Relaxed structures from a DFT study of gaseous AsF4; name: arsenic tetrafluoride

They can include metastable forms and fragments. An ion may have rearranged or come apart. Learned potentials proposed many of the starting structures.

The neutral form of AsF4 (1 As and 4 F atoms, doublet), relaxed in ωB97X-D3(BJ):
5
pbc="F F F"
As 0.101 -0.314 -0.006
F 1.454 -0.122 -1.115
F -1.025 0.467 -0.998
F -1.097 -0.978 1.1
F 0.568 0.948 1.019

The cation of AsF4 (1 As and 4 F atoms, charge +1, singlet), relaxed in ωB97X-D3(BJ):
5
pbc="F F F"
As 0 0.001 0
F 1.024 -0.706 -1.057
F -1.06 0.94 -0.813
F -0.814 -1.153 0.821
F 0.851 0.918 1.049

The anion of AsF4 (1 As and 4 F atoms, charge -1, singlet), relaxed in ωB97X-D3(BJ):
5
pbc="F F F"
As 0.176 -0.505 0.006
F 1.485 0.138 -1.187
F -0.994 0.29 -1.034
F -1.26 -0.789 1.193
F 0.593 0.867 1.021
